Relaxed surfaces of Pd4AuCd3 (Pmmm)

Miller indices refer to the conventional cell with roughly a = 3.8 Å, b = 4.3 Å, c = 8.6 Å. A slab's termination, or an adsorbate's site, needn't be the most stable one. Unless it was free, the lattice is the bulk crystal's, which may come from another functional.

A (001) slab (1 Au, 3 Cd and 4 Pd atoms), relaxed in RPBE with the first 4 atoms held:
8
Lattice="3.7621 0 0 0 4.3479 0 0 0 20.9281" pbc="T T F"
Cd 1.881 0 5.894
Pd 0 2.174 6.093
Pd 0 0 8.13
Au 1.881 2.174 8.13
Cd 1.881 0 10.206
Pd 0 2.174 10.351
Pd 0 0 12.304
Cd 1.881 2.174 12.596

A (001) slab with CO added as an adsorbate (2 Au, 1 C, 6 Cd, 1 O and 8 Pd atoms), relaxed in RPBE with the first 8 atoms held:
18
Lattice="3.7621 4.3479 0 -3.7621 4.3479 0 0 0 20.9281" pbc="T T F"
Cd -1.881 2.174 5.834
Cd 1.881 2.174 5.834
Pd 0 0 6.1
Pd 0 4.348 6.1
Pd 0 2.174 8.109
Pd 0 6.522 8.109
Cd -1.881 4.348 8.176
Cd 1.881 4.348 8.176
Pd 0 0.023 10.294
Pd 0 4.325 10.294
Au -1.809 6.522 10.299
Au 1.81 6.522 10.298
Pd -0.001 2.174 12.262
Cd -1.88 4.35 12.478
Cd 1.882 4.346 12.478
Pd 0.004 6.522 12.592
C 0.004 6.522 14.512
O 0.003 6.522 15.669

A (001) slab with CO added as an adsorbate (2 Au, 1 C, 6 Cd, 1 O and 8 Pd atoms), relaxed in RPBE with the first 8 atoms held:
18
Lattice="3.7621 4.3479 0 -3.7621 4.3479 0 0 0 20.9281" pbc="T T F"
Cd -1.881 4.348 5.894
Cd 1.881 4.348 5.894
Pd 0 2.174 6.093
Pd 0 6.522 6.093
Pd 0 0 8.13
Au -1.881 2.174 8.13
Au 1.881 2.174 8.13
Pd 0 4.348 8.13
Cd -1.909 4.348 10.222
Cd 1.91 4.348 10.222
Pd 0 2.155 10.337
Pd 0 6.542 10.338
Pd 0.001 4.348 12.254
Cd -1.88 2.175 12.537
Cd 1.88 2.173 12.537
Pd 3.761 4.347 12.606
C -0.002 0.002 14.537
O -0.003 0.003 15.694
